Relaxed crystal structures

Ca2Cu5N3 (Pmmm), relaxed in r2SCAN:
{"group": "Pmmm", "cell": {"a": 3.684, "b": 3.719, "c": 10.102}, "sites": [["Ca", "2q", 0, 0, 0.3337], ["Cu", "1b", 0.5, 0, 0], ["Cu", "1e", 0, 0.5, 0], ["Cu", "1h", 0.5, 0.5, 0.5], ["Cu", "2t", 0.5, 0.5, 0.1705], ["N", "1d", 0.5, 0, 0.5], ["N", "2r", 0, 0.5, 0.1872]]}

Ca2Cu5N3 (P4/mmm), relaxed in r2SCAN:
{"group": "P4/mmm", "cell": {"a": 3.682, "c": 11.029}, "sites": [["N", "1a", 0, 0, 0], ["Cu", "2f", 0, 0.5, 0], ["Cu", "2g", 0, 0, 0.1727], ["N", "2g", 0, 0, 0.3357], ["Cu", "1b", 0, 0, 0.5], ["Ca", "2h", 0.5, 0.5, 0.3277]]}

Ca2Cu5N3 (Cmmm), relaxed in r2SCAN:
{"group": "Cmmm", "cell": {"a": 10.71, "b": 8.435, "c": 3.72}, "sites": [["N", "2a", 0, 0, 0], ["Cu", "4g", 0.1747, 0, 0], ["N", "4g", 0.3461, 0, 0], ["Cu", "2d", 0, 0, 0.5], ["Cu", "4h", 0.3399, 0, 0.5], ["Ca", "4i", 0, 0.2994, 0]]}

Ca2Cu5N3 (Pmm2), relaxed in r2SCAN:
{"group": "Pmm2", "cell": {"a": 3.664, "b": 3.668, "c": 88.054}, "sites": [["N", "1a", 0, 0, 0.008], ["Cu", "1b", 0, 0.5, 0.0098], ["Cu", "1c", 0.5, 0, 0.0097], ["Cu", "1a", 0, 0, 0.0314], ["Cu", "1d", 0.5, 0.5, 0.0312], ["Cu", "1b", 0, 0.5, 0.051], ["Cu", "1c", 0.5, 0, 0.051], ["Cu", "1a", 0, 0, 0.0706], ["Cu", "1d", 0.5, 0.5, 0.0706], ["Cu", "1b", 0, 0.5, 0.0901], ["Cu", "1c", 0.5, 0, 0.09], ["Cu", "1a", 0, 0, 0.1096], ["Cu", "1d", 0.5, 0.5, 0.1096], ["Cu", "1b", 0, 0.5, 0.1291], ["Cu", "1c", 0.5, 0, 0.1291], ["Cu", "1a", 0, 0, 0.1487], ["Cu", "1d", 0.5, 0.5, 0.1487], ["Cu", "1b", 0, 0.5, 0.1681], ["Cu", "1c", 0.5, 0, 0.1682], ["Cu", "1a", 0, 0, 0.1876], ["Cu", "1d", 0.5, 0.5, 0.1878], ["Cu", "1b", 0, 0.5, 0.2077], ["Cu", "1c", 0.5, 0, 0.2069], ["Cu", "1d", 0.5, 0.5, 0.2272], ["N", "1b", 0, 0.5, 0.2297], ["Ca", "1a", 0, 0, 0.2467], ["Ca", "1a", 0, 0, 0.2851], ["Ca", "1a", 0, 0, 0.3235], ["Ca", "1a", 0, 0, 0.3619], ["Ca", "1a", 0, 0, 0.4002], ["Ca", "1a", 0, 0, 0.4386], ["Ca", "1a", 0, 0, 0.4769], ["Ca", "1a", 0, 0, 0.5153], ["Ca", "1a", 0, 0, 0.5537], ["Ca", "1a", 0, 0, 0.592], ["Ca", "1a", 0, 0, 0.6304], ["Ca", "1a", 0, 0, 0.6688], ["Ca", "1a", 0, 0, 0.7071], ["Ca", "1a", 0, 0, 0.7455], ["Ca", "1a", 0, 0, 0.7839], ["Ca", "1a", 0, 0, 0.8223], ["Cu", "1d", 0.5, 0.5, 0.266], ["N", "1c", 0.5, 0, 0.266], ["Cu", "1d", 0.5, 0.5, 0.3043], ["N", "1b", 0, 0.5, 0.3043], ["Cu", "1d", 0.5, 0.5, 0.3427], ["N", "1c", 0.5, 0, 0.3427], ["Cu", "1d", 0.5, 0.5, 0.381], ["N", "1b", 0, 0.5, 0.381], ["Cu", "1d", 0.5, 0.5, 0.4194], ["N", "1c", 0.5, 0, 0.4194], ["Cu", "1d", 0.5, 0.5, 0.4578], ["N", "1b", 0, 0.5, 0.4578], ["Cu", "1d", 0.5, 0.5, 0.4961], ["N", "1c", 0.5, 0, 0.4961], ["Cu", "1d", 0.5, 0.5, 0.5345], ["N", "1b", 0, 0.5, 0.5345], ["Cu", "1d", 0.5, 0.5, 0.5729], ["N", "1c", 0.5, 0, 0.5729], ["Cu", "1d", 0.5, 0.5, 0.6112], ["N", "1b", 0, 0.5, 0.6112], ["Cu", "1d", 0.5, 0.5, 0.6496], ["N", "1c", 0.5, 0, 0.6496], ["Cu", "1d", 0.5, 0.5, 0.6879], ["N", "1b", 0, 0.5, 0.6879], ["Cu", "1d", 0.5, 0.5, 0.7263], ["N", "1c", 0.5, 0, 0.7263], ["Cu", "1d", 0.5, 0.5, 0.7646], ["N", "1b", 0, 0.5, 0.7647], ["Cu", "1d", 0.5, 0.5, 0.8031], ["N", "1c", 0.5, 0, 0.803], ["Cu", "1d", 0.5, 0.5, 0.8408], ["N", "1b", 0, 0.5, 0.8394], ["Cu", "1b", 0, 0.5, 0.8599], ["N", "1b", 0, 0.5, 0.88], ["N", "1b", 0, 0.5, 0.8926], ["N", "1c", 0.5, 0, 0.9184], ["N", "1c", 0.5, 0, 0.9308], ["N", "1b", 0, 0.5, 0.9576], ["N", "1b", 0, 0.5, 0.97]]}

Ca2Cu5N3 (Amm2), relaxed in r2SCAN:
{"group": "Amm2", "cell": {"a": 3.63, "b": 3.622, "c": 159.396}, "sites": [["Cu", "2a", 0, 0.5, 0], ["Cu", "2b", 0.5, 0, 0], ["Cu", "2a", 0, 0, 0.0113], ["Cu", "2b", 0.5, 0.5, 0.0109], ["Cu", "2a", 0, 0.5, 0.0221], ["Cu", "2b", 0.5, 0, 0.0221], ["Cu", "2a", 0, 0, 0.0331], ["Cu", "2b", 0.5, 0.5, 0.0331], ["Cu", "2a", 0, 0.5, 0.0441], ["Cu", "2b", 0.5, 0, 0.0441], ["Cu", "2a", 0, 0, 0.0551], ["Cu", "2b", 0.5, 0.5, 0.0551], ["Cu", "2a", 0, 0.5, 0.0661], ["Cu", "2b", 0.5, 0, 0.0661], ["Cu", "2a", 0, 0, 0.0771], ["Cu", "2b", 0.5, 0.5, 0.0771], ["Cu", "2a", 0, 0.5, 0.0881], ["Cu", "2b", 0.5, 0, 0.0881], ["Cu", "2a", 0, 0, 0.0991], ["Cu", "2b", 0.5, 0.5, 0.0991], ["Cu", "2a", 0, 0.5, 0.1101], ["Cu", "2b", 0.5, 0, 0.1101], ["Cu", "2a", 0, 0, 0.1211], ["Cu", "2b", 0.5, 0.5, 0.1211], ["Cu", "2a", 0, 0.5, 0.132], ["Cu", "2b", 0.5, 0, 0.132], ["Cu", "2a", 0, 0, 0.143], ["Cu", "2b", 0.5, 0.5, 0.1431], ["Cu", "2a", 0, 0.5, 0.1543], ["Cu", "2b", 0.5, 0, 0.1538], ["Cu", "2b", 0.5, 0.5, 0.1651], ["N", "2a", 0, 0.5, 0.1665], ["Ca", "2a", 0, 0, 0.176], ["Ca", "2a", 0, 0, 0.1975], ["Ca", "2a", 0, 0, 0.2188], ["Ca", "2a", 0, 0, 0.2402], ["Ca", "2a", 0, 0, 0.2616], ["Ca", "2a", 0, 0, 0.2829], ["Ca", "2a", 0, 0, 0.3043], ["Ca", "2a", 0, 0, 0.3257], ["Ca", "2a", 0, 0, 0.3472], ["Cu", "2b", 0.5, 0.5, 0.1869], ["N", "2b", 0.5, 0, 0.1868], ["Cu", "2b", 0.5, 0.5, 0.2082], ["N", "2a", 0, 0.5, 0.2082], ["Cu", "2b", 0.5, 0.5, 0.2295], ["N", "2b", 0.5, 0, 0.2295], ["Cu", "2b", 0.5, 0.5, 0.2509], ["N", "2a", 0, 0.5, 0.2509], ["Cu", "2b", 0.5, 0.5, 0.2722], ["N", "2b", 0.5, 0, 0.2722], ["Cu", "2b", 0.5, 0.5, 0.2936], ["N", "2a", 0, 0.5, 0.2936], ["Cu", "2b", 0.5, 0.5, 0.315], ["N", "2b", 0.5, 0, 0.315], ["Cu", "2b", 0.5, 0.5, 0.3363], ["N", "2a", 0, 0.5, 0.3363], ["Cu", "2b", 0.5, 0.5, 0.3571], ["N", "2b", 0.5, 0, 0.3571], ["Ca", "2b", 0.5, 0, 0.3727], ["N", "2a", 0, 0.5, 0.3704], ["N", "2a", 0, 0.5, 0.378], ["Ca", "2a", 0, 0.5, 0.3924], ["N", "2b", 0.5, 0, 0.3877], ["N", "2b", 0.5, 0, 0.3956], ["Ca", "2b", 0.5, 0, 0.4106], ["N", "2a", 0, 0.5, 0.4072], ["N", "2a", 0, 0.5, 0.415], ["Ca", "2a", 0, 0.5, 0.4295], ["N", "2b", 0.5, 0, 0.4252], ["N", "2b", 0.5, 0, 0.4331], ["Ca", "2b", 0.5, 0, 0.4481], ["N", "2a", 0, 0.5, 0.4448], ["N", "2a", 0, 0.5, 0.4527], ["Ca", "2a", 0, 0.5, 0.4673], ["N", "2b", 0.5, 0, 0.4624], ["N", "2b", 0.5, 0, 0.4703], ["Ca", "2b", 0.5, 0, 0.4846], ["N", "2a", 0, 0.5, 0.4827], ["N", "2a", 0, 0.5, 0.491]]}

Ca2Cu5N3 (Pmm2), relaxed in r2SCAN:
{"group": "Pmm2", "cell": {"a": 3.617, "b": 3.627, "c": 80.254}, "sites": [["Cu", "1a", 0, 0, 0.0077], ["Cu", "1d", 0.5, 0.5, 0.0039], ["Cu", "1b", 0, 0.5, 0.0276], ["Cu", "1c", 0.5, 0, 0.0276], ["Cu", "1a", 0, 0, 0.0497], ["Cu", "1d", 0.5, 0.5, 0.0495], ["Cu", "1b", 0, 0.5, 0.0715], ["Cu", "1c", 0.5, 0, 0.0715], ["Cu", "1a", 0, 0, 0.0934], ["Cu", "1d", 0.5, 0.5, 0.0933], ["Cu", "1b", 0, 0.5, 0.1152], ["Cu", "1c", 0.5, 0, 0.1152], ["Cu", "1a", 0, 0, 0.1371], ["Cu", "1d", 0.5, 0.5, 0.1371], ["Cu", "1b", 0, 0.5, 0.159], ["Cu", "1c", 0.5, 0, 0.159], ["Cu", "1a", 0, 0, 0.1809], ["Cu", "1d", 0.5, 0.5, 0.1809], ["Cu", "1b", 0, 0.5, 0.2028], ["Cu", "1c", 0.5, 0, 0.2028], ["Cu", "1a", 0, 0, 0.2246], ["Cu", "1d", 0.5, 0.5, 0.2247], ["Cu", "1b", 0, 0.5, 0.2465], ["Cu", "1c", 0.5, 0, 0.2465], ["Cu", "1a", 0, 0, 0.2684], ["Cu", "1d", 0.5, 0.5, 0.2685], ["Cu", "1b", 0, 0.5, 0.2902], ["Cu", "1c", 0.5, 0, 0.2902], ["Cu", "1a", 0, 0, 0.312], ["Cu", "1d", 0.5, 0.5, 0.3123], ["Cu", "1b", 0, 0.5, 0.3345], ["Cu", "1c", 0.5, 0, 0.3336], ["Cu", "1d", 0.5, 0.5, 0.356], ["N", "1b", 0, 0.5, 0.3588], ["Ca", "1a", 0, 0, 0.3777], ["Ca", "1a", 0, 0, 0.4202], ["Ca", "1a", 0, 0, 0.4627], ["Ca", "1a", 0, 0, 0.5051], ["Ca", "1a", 0, 0, 0.5476], ["Ca", "1a", 0, 0, 0.5901], ["Ca", "1a", 0, 0, 0.6325], ["Ca", "1a", 0, 0, 0.6748], ["Cu", "1d", 0.5, 0.5, 0.3993], ["N", "1c", 0.5, 0, 0.3991], ["Cu", "1d", 0.5, 0.5, 0.4416], ["N", "1b", 0, 0.5, 0.4417], ["Cu", "1d", 0.5, 0.5, 0.4841], ["N", "1c", 0.5, 0, 0.4841], ["Cu", "1d", 0.5, 0.5, 0.5265], ["N", "1b", 0, 0.5, 0.5266], ["Cu", "1d", 0.5, 0.5, 0.569], ["N", "1c", 0.5, 0, 0.569], ["Cu", "1d", 0.5, 0.5, 0.6113], ["N", "1b", 0, 0.5, 0.6115], ["Cu", "1d", 0.5, 0.5, 0.6546], ["N", "1c", 0.5, 0, 0.6537], ["Ca", "1d", 0.5, 0.5, 0.7135], ["N", "1a", 0, 0, 0.7031], ["N", "1a", 0, 0, 0.719], ["Ca", "1a", 0, 0, 0.7486], ["N", "1d", 0.5, 0.5, 0.7418], ["N", "1d", 0.5, 0.5, 0.7574], ["Ca", "1d", 0.5, 0.5, 0.7863], ["N", "1a", 0, 0, 0.7781], ["N", "1a", 0, 0, 0.7938], ["Ca", "1a", 0, 0, 0.8233], ["N", "1d", 0.5, 0.5, 0.8156], ["N", "1d", 0.5, 0.5, 0.8313], ["Ca", "1d", 0.5, 0.5, 0.8605], ["N", "1a", 0, 0, 0.8525], ["N", "1a", 0, 0, 0.8682], ["Ca", "1a", 0, 0, 0.8974], ["N", "1d", 0.5, 0.5, 0.8898], ["N", "1d", 0.5, 0.5, 0.9055], ["Ca", "1d", 0.5, 0.5, 0.9348], ["N", "1a", 0, 0, 0.9266], ["N", "1a", 0, 0, 0.9423], ["Ca", "1a", 0, 0, 0.9706], ["N", "1d", 0.5, 0.5, 0.9645], ["N", "1d", 0.5, 0.5, 0.9803]]}

Ca2Cu5N3 (Amm2), relaxed in r2SCAN:
{"group": "Amm2", "cell": {"a": 3.715, "b": 3.759, "c": 21.888}, "sites": [["N", "2a", 0, 0, 0], ["Cu", "2a", 0, 0.5, 0], ["Cu", "2b", 0.5, 0, -0.0029], ["Ca", "2a", 0, 0, 0.1123], ["Cu", "2b", 0.5, 0.5, 0.1838], ["N", "2b", 0.5, 0, 0.1832], ["Ca", "2a", 0, 0, 0.2647], ["N", "2a", 0, 0.5, 0.3282], ["Cu", "2b", 0.5, 0.5, 0.3325], ["Cu", "2a", 0, 0.5, 0.4124]]}

Ca2Cu5N3 (P1), relaxed in r2SCAN:
{"group": "P1", "cell": {"a": 3.618, "b": 3.63, "c": 79.913, "alpha": 89.22, "beta": 89.48, "gamma": 90.12}, "sites": [["Cu", "1a", 0.9985, 0.9985, 0.0058], ["Cu", "1a", 0.4904, 0.4906, 0.0058], ["Cu", "1a", 0.9851, 0.4928, 0.0278], ["Cu", "1a", 0.4947, 0.9833, 0.0277], ["Cu", "1a", 0.9875, 0.9833, 0.0498], ["Cu", "1a", 0.4836, 0.4794, 0.0498], ["Cu", "1a", 0.9804, 0.4753, 0.0717], ["Cu", "1a", 0.4821, 0.9739, 0.0717], ["Cu", "1a", 0.9773, 0.9682, 0.0936], ["Cu", "1a", 0.4767, 0.4677, 0.0936], ["Cu", "1a", 0.9726, 0.4613, 0.1155], ["Cu", "1a", 0.4728, 0.9612, 0.1155], ["Cu", "1a", 0.9684, 0.9545, 0.1375], ["Cu", "1a", 0.4684, 0.4547, 0.1375], ["Cu", "1a", 0.9642, 0.4478, 0.1594], ["Cu", "1a", 0.4641, 0.948, 0.1594], ["Cu", "1a", 0.9598, 0.9412, 0.1813], ["Cu", "1a", 0.4598, 0.4412, 0.1813], ["Cu", "1a", 0.9555, 0.4344, 0.2033], ["Cu", "1a", 0.4555, 0.9346, 0.2033], ["Cu", "1a", 0.9511, 0.9277, 0.2252], ["Cu", "1a", 0.4513, 0.4279, 0.2252], ["Cu", "1a", 0.947, 0.4211, 0.2471], ["Cu", "1a", 0.4469, 0.9212, 0.2471], ["Cu", "1a", 0.9425, 0.9144, 0.269], ["Cu", "1a", 0.4427, 0.4145, 0.2691], ["Cu", "1a", 0.9384, 0.4078, 0.2909], ["Cu", "1a", 0.4383, 0.9078, 0.2909], ["Cu", "1a", 0.934, 0.9011, 0.3128], ["Cu", "1a", 0.4341, 0.4011, 0.313], ["Cu", "1a", 0.9297, 0.3942, 0.3353], ["Cu", "1a", 0.4298, 0.8945, 0.3344], ["Cu", "1a", 0.4254, 0.3875, 0.3568], ["N", "1a", 0.9249, 0.3868, 0.3597], ["Ca", "1a", 0.921, 0.8811, 0.3787], ["Ca", "1a", 0.9124, 0.8682, 0.4214], ["Ca", "1a", 0.9038, 0.8554, 0.464], ["Ca", "1a", 0.8952, 0.8428, 0.5066], ["Ca", "1a", 0.8865, 0.8301, 0.5492], ["Ca", "1a", 0.8779, 0.8174, 0.5919], ["Ca", "1a", 0.8692, 0.8047, 0.6345], ["Ca", "1a", 0.8607, 0.7921, 0.6769], ["Cu", "1a", 0.4167, 0.3745, 0.4003], ["N", "1a", 0.4167, 0.8746, 0.4002], ["Cu", "1a", 0.4081, 0.3618, 0.4428], ["N", "1a", 0.9081, 0.3618, 0.4429], ["Cu", "1a", 0.3994, 0.349, 0.4854], ["N", "1a", 0.3994, 0.849, 0.4855], ["Cu", "1a", 0.3908, 0.3364, 0.5281], ["N", "1a", 0.8908, 0.3364, 0.5281], ["Cu", "1a", 0.3822, 0.3237, 0.5707], ["N", "1a", 0.3822, 0.8237, 0.5707], ["Cu", "1a", 0.3736, 0.3111, 0.6132], ["N", "1a", 0.8735, 0.311, 0.6134], ["Cu", "1a", 0.3648, 0.2981, 0.6566], ["N", "1a", 0.3649, 0.7984, 0.6557], ["Ca", "1a", 0.3525, 0.2812, 0.7157], ["N", "1a", 0.8547, 0.7843, 0.7053], ["N", "1a", 0.8513, 0.7796, 0.7213], ["Ca", "1a", 0.8453, 0.7706, 0.751], ["N", "1a", 0.3466, 0.2726, 0.7442], ["N", "1a", 0.3436, 0.2679, 0.7599], ["Ca", "1a", 0.3382, 0.2589, 0.7889], ["N", "1a", 0.8396, 0.7616, 0.7806], ["N", "1a", 0.8369, 0.7565, 0.7964], ["Ca", "1a", 0.8315, 0.7471, 0.8259], ["N", "1a", 0.3327, 0.2498, 0.8184], ["N", "1a", 0.3302, 0.2443, 0.8341], ["Ca", "1a", 0.3247, 0.235, 0.8634], ["N", "1a", 0.8261, 0.7377, 0.8552], ["N", "1a", 0.8232, 0.7328, 0.871], ["Ca", "1a", 0.8172, 0.724, 0.9003], ["N", "1a", 0.3188, 0.226, 0.8932], ["N", "1a", 0.3138, 0.2233, 0.9089], ["Ca", "1a", 0.3031, 0.2197, 0.9385], ["N", "1a", 0.8097, 0.7173, 0.9291], ["N", "1a", 0.8002, 0.7196, 0.9449], ["Ca", "1a", 0.7883, 0.7174, 0.9732], ["N", "1a", 0.2921, 0.2155, 0.9694], ["N", "1a", 0.2554, 0.2441, 0.9855]]}

Ca2Cu5N3 (P21/m), relaxed in r2SCAN:
{"group": "P2_1/m", "cell": {"a": 3.576, "b": 3.572, "c": 41.11, "beta": 92.47}, "sites": [["Ca", "2e", 0.1156, 0.25, 0.2334], ["Ca", "2e", 0.1608, 0.25, 0.3238], ["Ca", "2e", 0.2327, 0.25, 0.4651], ["Ca", "2e", 0.3079, 0.25, 0.6135], ["Cu", "2e", 0.0107, 0.25, 0.0217], ["Cu", "2e", 0.0537, 0.25, 0.1084], ["Cu", "2e", 0.3604, 0.25, 0.7187], ["Cu", "2e", 0.4047, 0.25, 0.8076], ["Cu", "2e", 0.446, 0.25, 0.8909], ["Cu", "2e", 0.4892, 0.25, 0.9782], ["Cu", "2e", 0.5323, 0.25, 0.0653], ["Cu", "2e", 0.5753, 0.25, 0.1519], ["Cu", "2e", 0.9247, 0.25, 0.848], ["Cu", "2e", 0.9676, 0.25, 0.9347], ["N", "2e", 0.1885, 0.25, 0.3798], ["N", "2e", 0.2047, 0.25, 0.4102], ["N", "2e", 0.2617, 0.25, 0.5234], ["N", "2e", 0.2768, 0.25, 0.554], ["N", "2e", 0.3383, 0.25, 0.6745], ["N", "2e", 0.3826, 0.25, 0.7631]]}
